Relaxed structures: MoRu4Al3

The Al and Mo atoms of MoRu4Al3 were arranged in different patterns on the sites that they share. All patterns used one cell of 16 atoms with 8 of these sites, and the atoms and the lattice relaxed.

MoRu4Al3 (Fmmm), relaxed in r2SCAN (VASP):
{"group": "Fmmm", "cell": {"a": 6.021, "b": 6.022, "c": 12.058}, "sites": [["Al", "4b", 0, 0, 0.5], ["Al", "8i", 0, 0, 0.2519], ["Mo", "4a", 0, 0, 0], ["Ru", "16j", 0.25, 0.25, 0.1259]]}

MoRu4Al3 (started in Fmmm), relaxed in PBEsol (Quantum ESPRESSO) (doubtful: it relaxed to a cell whose proportions differ from the given one's by over 8%):
{"group": "I4/mmm", "cell": {"a": 4.243, "c": 12.014}, "sites": [["Al", "2b", 0, 0, 0.5], ["Al", "4e", 0, 0, 0.2515], ["Mo", "2a", 0, 0, 0], ["Ru", "8g", 0, 0.5, 0.1259]]}

MoRu4Al3 (Cmmm), Cmmm order with 42% unlike pairs, relaxed in PBEsol (Quantum ESPRESSO) (doubtful: it relaxed to a cell whose proportions differ from the given one's by over 8%):
{"group": "Cmmm", "cell": {"a": 5.992, "b": 12.011, "c": 6.008}, "sites": [["Al", "4i", 0, 0.1248, 0], ["Al", "4j", 0, 0.126, 0.5], ["Al", "4j", 0, 0.3779, 0.5], ["Mo", "4i", 0, 0.3721, 0], ["Ru", "8m", 0.25, 0.25, 0.2529], ["Ru", "8o", 0.2493, 0, 0.2501]]}

MoRu4Al3 (Cmmm), Cmmm order with 33% unlike pairs, relaxed in r2SCAN (VASP):
{"group": "Cmmm", "cell": {"a": 6.003, "b": 12.063, "c": 3.021}, "sites": [["Al", "2b", 0, 0.5, 0], ["Al", "4i", 0, 0.2476, 0], ["Mo", "2a", 0, 0, 0], ["Ru", "8q", 0.2486, 0.3748, 0.5]]}

MoRu4Al3 (Cmmm), Cmmm order with 33% unlike pairs, relaxed in PBEsol (Quantum ESPRESSO) (doubtful: it relaxed to a cell whose proportions differ from the given one's by over 8%):
{"group": "Cmmm", "cell": {"a": 5.986, "b": 12.027, "c": 3.005}, "sites": [["Al", "2b", 0, 0.5, 0], ["Al", "4i", 0, 0.247, 0], ["Mo", "2a", 0, 0, 0], ["Ru", "8q", 0.2478, 0.3746, 0.5]]}

MoRu4Al3 (Pmmm), relaxed in r2SCAN (VASP):
{"group": "Pmmm", "cell": {"a": 3.025, "b": 6.011, "c": 6.013}, "sites": [["Al", "1a", 0, 0, 0], ["Al", "1c", 0, 0, 0.5], ["Al", "1e", 0, 0.5, 0], ["Mo", "1g", 0, 0.5, 0.5], ["Ru", "4v", 0.5, 0.2495, 0.2495]]}

MoRu4Al3 (started in Pmmm), relaxed in PBEsol (Quantum ESPRESSO) (doubtful: it relaxed to a cell whose proportions differ from the given one's by over 8%):
{"group": "P4/mmm", "cell": {"a": 5.992, "c": 3.011}, "sites": [["Al", "1a", 0, 0, 0], ["Al", "2f", 0, 0.5, 0], ["Mo", "1c", 0.5, 0.5, 0], ["Ru", "4k", 0.2492, 0.2492, 0.5]]}
